Relaxed surfaces of GeVFe14 (Pm-3m)

Miller indices refer to the conventional cell with roughly a = 5.8 Å. A slab's termination, or an adsorbate's site, needn't be the most stable one. Unless it was free, the lattice is the bulk crystal's, which may come from another functional.

A (110) slab (42 Fe, 3 Ge and 3 V atoms, net moment 95.5 μB), relaxed in RPBE with the first 24 atoms held:
48
Lattice="5.7794 0 0 0 8.1733 0 0 0 24.7925" pbc="T T F"
Fe 1.493 0 6.029
Fe 4.286 0 6.029
Fe 2.89 2.049 6.047
Fe 2.89 6.124 6.047
Fe 0 2.035 6.098
Fe 1.418 4.087 6.058
Fe 4.361 4.087 6.058
Fe 0 6.138 6.098
Ge 0 0 8.089
Fe 2.89 0 8.084
Fe 1.46 2.058 8.081
Fe 4.32 2.058 8.081
Fe 0 4.087 8.083
V 2.89 4.087 8.078
Fe 1.46 6.116 8.081
Fe 4.32 6.116 8.081
Fe 1.456 0 10.148
Fe 4.323 0 10.148
Fe 0 2.043 10.133
Fe 2.89 2.043 10.133
Fe 1.456 4.087 10.117
Fe 4.323 4.087 10.117
Fe 0 6.13 10.133
Fe 2.89 6.13 10.133
Fe 0 0 12.182
V 2.89 0 12.179
Fe 1.461 2.024 12.168
Fe 4.318 2.024 12.168
Ge 0 4.087 12.18
Fe 2.89 4.087 12.169
Fe 1.461 6.149 12.168
Fe 4.318 6.149 12.168
Fe 2.89 2.028 14.223
Fe 0 2.056 14.189
Fe 0 6.117 14.189
Fe 2.89 6.145 14.223
Fe 1.425 0 14.254
Fe 4.354 0 14.254
Fe 1.479 4.087 14.255
Fe 4.301 4.087 14.255
Fe 1.426 2.054 16.202
Fe 4.353 2.054 16.202
Fe 0 4.087 16.225
Fe 1.426 6.12 16.202
Fe 4.353 6.12 16.202
Fe 2.89 0 16.271
V 2.89 4.087 16.267
Ge 0 0 16.527

A (110) slab with C added as an adsorbate (1 C, 84 Fe, 6 Ge and 6 V atoms, net moment 189.2 μB), relaxed in RPBE with the first 48 atoms held:
97
Lattice="5.7794 8.1733 0 -5.7794 8.1733 0 0 0 24.7925" pbc="T T F"
Ge 0 0 5.765
Ge 0 8.173 5.765
V -2.89 4.087 6.024
V 2.89 4.087 6.024
Fe -2.89 8.173 6.021
Fe 2.89 8.173 6.021
Fe -1.427 2.053 6.086
Fe 1.427 2.053 6.086
Fe 0 4.087 6.063
Fe -1.427 6.12 6.086
Fe 1.427 6.12 6.086
Fe -1.427 10.227 6.086
Fe 1.427 10.227 6.086
Fe 0 12.26 6.063
Fe -1.427 14.293 6.086
Fe 1.427 14.293 6.086
Fe -1.477 4.087 8.034
Fe 1.477 4.087 8.034
Fe -4.354 8.173 8.04
Fe -1.425 8.173 8.04
Fe 1.425 8.173 8.04
Fe 4.354 8.173 8.04
Fe -1.477 12.26 8.034
Fe 1.477 12.26 8.034
Fe 0 2.056 8.097
Fe -2.89 6.145 8.065
Fe 0 6.118 8.097
Fe 2.89 6.145 8.065
Fe -2.89 10.202 8.065
Fe 0 10.229 8.097
Fe 2.89 10.202 8.065
Fe 0 14.291 8.097
Fe 0 0 10.117
Fe -2.89 4.087 10.117
Ge 0 4.087 10.117
Fe 2.89 4.087 10.117
Fe -4.323 6.146 10.117
Fe -1.456 6.146 10.117
Fe 1.456 6.146 10.117
Fe 4.323 6.146 10.117
V -2.89 8.173 10.117
Fe 0 8.173 10.117
V 2.89 8.173 10.117
Fe -4.323 10.201 10.117
Fe -1.456 10.201 10.117
Fe 1.456 10.201 10.117
Fe 4.323 10.201 10.117
Ge 0 12.26 10.117
Fe -4.312 8.173 12.138
Fe -1.468 8.173 12.138
Fe 1.475 8.173 12.102
Fe 4.305 8.173 12.102
Fe -0.005 2.041 12.162
Fe -1.457 4.096 12.183
Fe 1.457 4.077 12.183
Fe -2.89 6.133 12.173
Fe 0.005 6.132 12.162
Fe 2.89 6.112 12.151
Fe -2.89 10.214 12.173
Fe 0.005 10.214 12.162
Fe 2.89 10.234 12.151
Fe -1.457 12.25 12.183
Fe 1.457 12.269 12.183
Fe -0.005 14.305 12.162
Ge 0.073 8.173 14.11
Ge 5.706 8.173 14.11
Fe 1.436 2.047 14.227
V -2.89 4.123 14.23
Fe 0 4.087 14.224
Fe -1.436 6.127 14.227
Fe 1.479 6.089 14.212
Fe 4.3 6.089 14.212
Fe -2.89 8.173 14.232
Fe 2.89 8.173 14.188
Fe -1.436 10.22 14.227
Fe 1.479 10.257 14.212
Fe 4.3 10.257 14.212
V -2.89 12.223 14.23
Fe 0 12.26 14.224
Fe 1.436 14.3 14.227
Fe -0.073 2.085 16.217
Fe 0.073 6.088 16.217
Fe -4.62 8.173 16.186
Fe -1.16 8.173 16.186
Fe 1.515 8.173 16.249
Fe 4.264 8.173 16.249
Fe 0.073 10.259 16.217
Fe -0.073 14.261 16.217
Fe 1.459 4.029 16.25
Fe -1.459 4.144 16.25
Fe 2.89 6.097 16.262
Fe -2.89 6.246 16.265
Fe -2.89 10.101 16.265
Fe 2.89 10.25 16.262
Fe -1.459 12.202 16.25
Fe 1.459 12.317 16.25
C -2.89 8.173 16.726

A (110) slab with C added as an adsorbate (1 C, 84 Fe, 6 Ge and 6 V atoms, net moment 189.4 μB), relaxed in RPBE with the first 48 atoms held:
97
Lattice="5.7794 8.1733 0 -5.7794 8.1733 0 0 0 24.7925" pbc="T T F"
Ge 0 0 5.765
Ge 0 8.173 5.765
V -2.89 4.087 6.024
V 2.89 4.087 6.024
Fe -2.89 8.173 6.021
Fe 2.89 8.173 6.021
Fe -1.427 2.053 6.086
Fe 1.427 2.053 6.086
Fe 0 4.087 6.063
Fe -1.427 6.12 6.086
Fe 1.427 6.12 6.086
Fe -1.427 10.227 6.086
Fe 1.427 10.227 6.086
Fe 0 12.26 6.063
Fe -1.427 14.293 6.086
Fe 1.427 14.293 6.086
Fe -1.477 4.087 8.034
Fe 1.477 4.087 8.034
Fe -4.354 8.173 8.04
Fe -1.425 8.173 8.04
Fe 1.425 8.173 8.04
Fe 4.354 8.173 8.04
Fe -1.477 12.26 8.034
Fe 1.477 12.26 8.034
Fe 0 2.056 8.097
Fe -2.89 6.145 8.065
Fe 0 6.118 8.097
Fe 2.89 6.145 8.065
Fe -2.89 10.202 8.065
Fe 0 10.229 8.097
Fe 2.89 10.202 8.065
Fe 0 14.291 8.097
Fe 0 0 10.117
Fe -2.89 4.087 10.117
Ge 0 4.087 10.117
Fe 2.89 4.087 10.117
Fe -4.323 6.146 10.117
Fe -1.456 6.146 10.117
Fe 1.456 6.146 10.117
Fe 4.323 6.146 10.117
V -2.89 8.173 10.117
Fe 0 8.173 10.117
V 2.89 8.173 10.117
Fe -4.323 10.201 10.117
Fe -1.456 10.201 10.117
Fe 1.456 10.201 10.117
Fe 4.323 10.201 10.117
Ge 0 12.26 10.117
Fe -2.89 6.136 12.141
Fe -4.327 8.178 12.138
Fe -1.452 8.178 12.138
Fe 1.452 8.169 12.138
Fe 4.327 8.169 12.138
Fe 2.89 10.211 12.141
Fe 0 2.047 12.154
Fe -1.471 4.087 12.153
Fe 1.467 4.087 12.196
Fe 0 6.126 12.153
Fe 2.89 6.125 12.168
Fe -2.89 10.222 12.169
Fe 0 10.22 12.154
Fe -1.467 12.26 12.196
Fe 1.471 12.26 12.153
Fe 0 14.3 12.153
Ge 0 0.001 14.216
Fe 1.442 2.072 14.225
V -2.89 4.087 14.198
Fe -0.046 4.087 14.178
V 2.89 4.087 14.25
Fe -4.3 6.133 14.187
Fe -1.48 6.133 14.187
Fe 1.442 6.102 14.225
Fe 2.89 8.142 14.207
Fe -2.89 8.205 14.207
Ge 0 8.174 14.216
Fe -1.442 10.246 14.225
Fe 1.48 10.214 14.187
Fe 4.3 10.214 14.187
Fe 0.046 12.26 14.178
Fe -1.442 14.275 14.225
Fe -0.083 1.989 16.181
Fe -1.479 4.088 16.235
Fe 1.119 4.088 16.241
Fe 2.89 6.007 16.246
Fe -2.89 6.164 16.242
Fe -0.083 6.186 16.181
Fe 0.083 10.163 16.181
Fe 2.89 10.184 16.242
Fe -2.89 10.342 16.246
Fe -1.119 12.261 16.241
Fe 1.479 12.261 16.235
Fe 0.083 14.359 16.181
Fe 1.521 8.109 16.271
Fe 4.258 8.109 16.271
Fe -4.258 8.24 16.272
Fe -1.521 8.24 16.272
C 2.89 4.088 16.673

A (110) slab with C added as an adsorbate (1 C, 84 Fe, 6 Ge and 6 V atoms, net moment 189.2 μB), relaxed in RPBE with the first 48 atoms held:
97
Lattice="5.7794 8.1733 0 -5.7794 8.1733 0 0 0 24.7925" pbc="T T F"
Ge 0 0 5.765
Ge 0 8.173 5.765
V -2.89 4.087 6.024
V 2.89 4.087 6.024
Fe -2.89 8.173 6.021
Fe 2.89 8.173 6.021
Fe -1.427 2.053 6.086
Fe 1.427 2.053 6.086
Fe 0 4.087 6.063
Fe -1.427 6.12 6.086
Fe 1.427 6.12 6.086
Fe -1.427 10.227 6.086
Fe 1.427 10.227 6.086
Fe 0 12.26 6.063
Fe -1.427 14.293 6.086
Fe 1.427 14.293 6.086
Fe -1.477 4.087 8.034
Fe 1.477 4.087 8.034
Fe -4.354 8.173 8.04
Fe -1.425 8.173 8.04
Fe 1.425 8.173 8.04
Fe 4.354 8.173 8.04
Fe -1.477 12.26 8.034
Fe 1.477 12.26 8.034
Fe 0 2.056 8.097
Fe -2.89 6.145 8.065
Fe 0 6.118 8.097
Fe 2.89 6.145 8.065
Fe -2.89 10.202 8.065
Fe 0 10.229 8.097
Fe 2.89 10.202 8.065
Fe 0 14.291 8.097
Fe 0 0 10.117
Fe -2.89 4.087 10.117
Ge 0 4.087 10.117
Fe 2.89 4.087 10.117
Fe -4.323 6.146 10.117
Fe -1.456 6.146 10.117
Fe 1.456 6.146 10.117
Fe 4.323 6.146 10.117
V -2.89 8.173 10.117
Fe 0 8.173 10.117
V 2.89 8.173 10.117
Fe -4.323 10.201 10.117
Fe -1.456 10.201 10.117
Fe 1.456 10.201 10.117
Fe 4.323 10.201 10.117
Ge 0 12.26 10.117
Fe 0 6.118 12.149
Fe -4.306 8.176 12.123
Fe -1.447 8.176 12.107
Fe 1.447 8.176 12.107
Fe 4.306 8.176 12.123
Fe 0 10.235 12.15
Fe 0 2.038 12.167
Fe -1.459 4.078 12.185
Fe 1.459 4.078 12.185
Fe -2.886 6.128 12.159
Fe 2.886 6.128 12.159
Fe -2.886 10.225 12.159
Fe 2.886 10.225 12.159
Fe -1.459 12.275 12.185
Fe 1.459 12.275 12.185
Fe 0 14.316 12.168
Ge 0 0.007 14.141
Fe 0 4.048 14.224
V -2.889 4.092 14.219
V 2.889 4.092 14.219
Fe -1.438 6.097 14.206
Fe 1.438 6.097 14.206
Fe -4.306 6.155 14.24
Fe 4.306 6.155 14.24
Fe -2.822 8.179 14.168
Ge 0 8.18 14.154
Fe 2.822 8.179 14.168
Fe -4.306 10.204 14.241
Fe 4.306 10.204 14.241
Fe -1.438 10.262 14.207
Fe 1.438 10.262 14.207
Fe 0 12.311 14.224
Fe 0 1.904 16.249
Fe -1.391 4.038 16.245
Fe 1.391 4.038 16.245
Fe 0 6.105 16.212
Fe -4.073 8.181 16.231
Fe -1.429 8.18 16.238
Fe 1.429 8.18 16.238
Fe 4.073 8.181 16.231
Fe 0 10.257 16.214
Fe -1.393 12.324 16.244
Fe 1.393 12.324 16.244
Fe 0 14.458 16.249
Fe -2.82 6.108 16.251
Fe 2.82 6.108 16.251
Fe -2.82 10.254 16.253
Fe 2.82 10.254 16.253
C 0 0.007 16.893

A (110) slab (84 Fe, 6 Ge and 6 V atoms, net moment 191.3 μB), relaxed in RPBE with the first 48 atoms held:
96
Lattice="5.7794 8.1733 0 -5.7794 8.1733 0 0 0 24.7925" pbc="T T F"
Ge 0 0 5.765
Ge 0 8.173 5.765
V -2.89 4.087 6.024
V 2.89 4.087 6.024
Fe -2.89 8.173 6.021
Fe 2.89 8.173 6.021
Fe -1.427 2.053 6.086
Fe 1.427 2.053 6.086
Fe 0 4.087 6.063
Fe -1.427 6.12 6.086
Fe 1.427 6.12 6.086
Fe -1.427 10.227 6.086
Fe 1.427 10.227 6.086
Fe 0 12.26 6.063
Fe -1.427 14.293 6.086
Fe 1.427 14.293 6.086
Fe -1.477 4.087 8.034
Fe 1.477 4.087 8.034
Fe -4.354 8.173 8.04
Fe -1.425 8.173 8.04
Fe 1.425 8.173 8.04
Fe 4.354 8.173 8.04
Fe -1.477 12.26 8.034
Fe 1.477 12.26 8.034
Fe 0 2.056 8.097
Fe -2.89 6.145 8.065
Fe 0 6.118 8.097
Fe 2.89 6.145 8.065
Fe -2.89 10.202 8.065
Fe 0 10.229 8.097
Fe 2.89 10.202 8.065
Fe 0 14.291 8.097
Fe 0 0 10.117
Fe -2.89 4.087 10.117
Ge 0 4.087 10.117
Fe 2.89 4.087 10.117
Fe -4.323 6.146 10.117
Fe -1.456 6.146 10.117
Fe 1.456 6.146 10.117
Fe 4.323 6.146 10.117
V -2.89 8.173 10.117
Fe 0 8.173 10.117
V 2.89 8.173 10.117
Fe -4.323 10.201 10.117
Fe -1.456 10.201 10.117
Fe 1.456 10.201 10.117
Fe 4.323 10.201 10.117
Ge 0 12.26 10.117
Fe -4.323 8.173 12.131
Fe -1.456 8.173 12.131
Fe 1.456 8.173 12.131
Fe 4.323 8.173 12.131
Fe 0 2.045 12.155
Fe -1.46 4.087 12.178
Fe 1.461 4.087 12.178
Fe -2.89 6.128 12.155
Fe 0 6.128 12.155
Fe 2.89 6.128 12.154
Fe -2.89 10.218 12.155
Fe 0 10.218 12.155
Fe 2.89 10.218 12.155
Fe -1.461 12.26 12.178
Fe 1.46 12.26 12.178
Fe 0 14.301 12.155
Ge 0 0.001 14.192
V -2.89 4.087 14.213
Fe 0 4.087 14.208
V 2.89 4.087 14.214
Fe -4.32 6.117 14.207
Fe -1.459 6.117 14.207
Fe 1.459 6.116 14.207
Fe 4.32 6.116 14.207
Fe -2.89 8.174 14.2
Ge 0 8.174 14.192
Fe 2.89 8.173 14.199
Fe -4.32 10.232 14.208
Fe -1.46 10.232 14.208
Fe 1.46 10.231 14.208
Fe 4.32 10.231 14.208
Fe 0 12.26 14.208
Fe 0 2.036 16.191
Fe -1.417 4.088 16.233
Fe 1.416 4.088 16.235
Fe -2.89 6.126 16.243
Fe 0 6.139 16.191
Fe 2.89 6.126 16.242
Fe -2.89 10.222 16.242
Fe 0 10.209 16.191
Fe 2.89 10.222 16.243
Fe -1.416 12.261 16.235
Fe 1.417 12.261 16.233
Fe 0 14.313 16.191
Fe -4.287 8.174 16.254
Fe -1.493 8.174 16.254
Fe 1.493 8.174 16.254
Fe 4.287 8.174 16.254

A (110) slab with O added as an adsorbate (84 Fe, 6 Ge, 1 O and 6 V atoms, net moment 191.8 μB), relaxed in RPBE with the first 48 atoms held:
97
Lattice="5.7794 8.1733 0 -5.7794 8.1733 0 0 0 24.7925" pbc="T T F"
Fe -2.89 6.124 6.047
Fe 2.89 6.124 6.047
Fe -4.286 8.173 6.029
Fe -1.493 8.173 6.029
Fe 1.493 8.173 6.029
Fe 4.286 8.173 6.029
Fe -2.89 10.222 6.047
Fe 2.89 10.222 6.047
Fe 0 2.035 6.098
Fe -1.418 4.087 6.058
Fe 1.418 4.087 6.058
Fe 0 6.138 6.098
Fe 0 10.208 6.098
Fe -1.418 12.26 6.058
Fe 1.418 12.26 6.058
Fe 0 14.312 6.098
Ge 0 0 8.089
V -2.89 4.087 8.078
Fe 0 4.087 8.083
V 2.89 4.087 8.078
Fe -4.32 6.116 8.081
Fe -1.46 6.116 8.081
Fe 1.46 6.116 8.081
Fe 4.32 6.116 8.081
Fe -2.89 8.173 8.084
Ge 0 8.173 8.089
Fe 2.89 8.173 8.084
Fe -4.32 10.231 8.081
Fe -1.46 10.231 8.081
Fe 1.46 10.231 8.081
Fe 4.32 10.231 8.081
Fe 0 12.26 8.083
Fe 0 2.043 10.133
Fe -1.456 4.087 10.117
Fe 1.456 4.087 10.117
Fe -2.89 6.13 10.133
Fe 0 6.13 10.133
Fe 2.89 6.13 10.133
Fe -4.323 8.173 10.148
Fe -1.456 8.173 10.148
Fe 1.456 8.173 10.148
Fe 4.323 8.173 10.148
Fe -2.89 10.217 10.133
Fe 0 10.217 10.133
Fe 2.89 10.217 10.133
Fe -1.456 12.26 10.117
Fe 1.456 12.26 10.117
Fe 0 14.303 10.133
Fe 0 0.002 12.175
Fe -2.883 4.085 12.173
Ge -0.004 4.086 12.189
Fe 2.891 4.089 12.167
Fe -4.315 6.149 12.155
Fe -1.459 6.147 12.166
Fe 1.46 6.15 12.174
Fe 4.316 6.15 12.163
V -2.89 8.175 12.172
Fe 0 8.172 12.183
V 2.885 8.173 12.181
Fe -4.318 10.2 12.16
Fe -1.457 10.199 12.166
Fe 1.46 10.195 12.173
Fe 4.315 10.196 12.164
Ge 0.006 12.261 12.171
Fe -0.002 2.065 14.176
Fe -2.896 6.142 14.209
Fe 0.001 6.12 14.192
Fe 2.882 6.139 14.238
Fe -4.356 8.179 14.238
Fe -1.441 8.174 14.235
Fe 4.353 8.172 14.236
Fe -2.888 10.223 14.215
Fe -0.004 10.225 14.2
Fe 2.894 10.201 14.226
Fe -1.464 12.268 14.227
Fe 0.007 14.29 14.173
Fe -1.471 4.089 14.276
Fe 1.488 4.093 14.262
Fe 1.426 8.162 14.266
Fe 1.477 12.254 14.251
Fe -4.358 10.169 16.149
Fe -1.409 2.065 16.201
Fe -1.461 6.152 16.171
Fe 2.919 8.187 16.248
Fe 1.438 10.233 16.218
Fe -1.48 10.274 16.196
Fe -0.008 12.254 16.211
V 2.892 12.253 16.249
Fe -1.402 14.283 16.159
Fe 1.426 14.293 16.195
Fe -0.015 4.114 16.302
Fe 1.354 6.251 16.3
Fe -2.905 8.181 16.255
V 2.86 4.123 16.36
Ge 5.767 8.162 16.514
Ge -0.074 8.255 16.49
O 1.464 4.665 17.427

A (110) slab with O added as an adsorbate (84 Fe, 6 Ge, 1 O and 6 V atoms, net moment 191.7 μB), relaxed in RPBE with the first 48 atoms held:
97
Lattice="5.7794 8.1733 0 -5.7794 8.1733 0 0 0 24.7925" pbc="T T F"
Fe -2.89 6.124 6.047
Fe 2.89 6.124 6.047
Fe -4.286 8.173 6.029
Fe -1.493 8.173 6.029
Fe 1.493 8.173 6.029
Fe 4.286 8.173 6.029
Fe -2.89 10.222 6.047
Fe 2.89 10.222 6.047
Fe 0 2.035 6.098
Fe -1.418 4.087 6.058
Fe 1.418 4.087 6.058
Fe 0 6.138 6.098
Fe 0 10.208 6.098
Fe -1.418 12.26 6.058
Fe 1.418 12.26 6.058
Fe 0 14.312 6.098
Ge 0 0 8.089
V -2.89 4.087 8.078
Fe 0 4.087 8.083
V 2.89 4.087 8.078
Fe -4.32 6.116 8.081
Fe -1.46 6.116 8.081
Fe 1.46 6.116 8.081
Fe 4.32 6.116 8.081
Fe -2.89 8.173 8.084
Ge 0 8.173 8.089
Fe 2.89 8.173 8.084
Fe -4.32 10.231 8.081
Fe -1.46 10.231 8.081
Fe 1.46 10.231 8.081
Fe 4.32 10.231 8.081
Fe 0 12.26 8.083
Fe 0 2.043 10.133
Fe -1.456 4.087 10.117
Fe 1.456 4.087 10.117
Fe -2.89 6.13 10.133
Fe 0 6.13 10.133
Fe 2.89 6.13 10.133
Fe -4.323 8.173 10.148
Fe -1.456 8.173 10.148
Fe 1.456 8.173 10.148
Fe 4.323 8.173 10.148
Fe -2.89 10.217 10.133
Fe 0 10.217 10.133
Fe 2.89 10.217 10.133
Fe -1.456 12.26 10.117
Fe 1.456 12.26 10.117
Fe 0 14.303 10.133
Fe -0.002 0.002 12.181
Fe -2.883 4.087 12.165
Ge -0.006 4.087 12.182
Fe 1.459 6.148 12.174
Fe -4.317 6.152 12.16
Fe -1.461 6.151 12.168
Fe 4.316 6.151 12.167
V -2.892 8.177 12.178
Fe -0.002 8.171 12.181
V 2.888 8.17 12.178
Fe -4.32 10.198 12.174
Fe -1.463 10.196 12.167
Fe 1.463 10.194 12.16
Fe 4.319 10.195 12.168
Fe -2.888 12.26 12.163
Ge 0.008 12.26 12.164
Fe -0.001 2.059 14.204
Fe 1.483 4.087 14.241
Fe -2.894 6.149 14.215
Fe -0.001 6.115 14.204
Fe 2.887 6.124 14.241
Fe -4.351 8.191 14.248
Fe -1.433 8.177 14.248
Fe 1.428 8.156 14.248
Fe 4.346 8.169 14.248
Fe -2.893 10.222 14.241
Fe 0.007 10.222 14.181
Fe 2.885 10.197 14.215
Fe -1.45 12.26 14.208
Fe 1.476 12.26 14.242
Fe 0.007 14.298 14.181
Fe -1.488 4.087 14.251
Fe -1.457 6.146 16.193
Fe -1.417 10.233 16.181
Fe 1.429 10.225 16.203
Fe 4.322 10.201 16.193
Fe 0.002 12.26 16.198
V 2.88 12.26 16.234
Fe -1.417 14.286 16.181
Fe 1.429 14.294 16.203
Fe 1.399 2.059 16.272
Fe -0.083 4.087 16.257
Fe 1.399 6.114 16.272
Fe -2.919 8.195 16.254
Fe 2.861 8.151 16.254
V -2.829 12.26 16.319
Ge -5.77 8.168 16.495
Ge 0.009 8.179 16.495
O 1.456 4.087 17.376
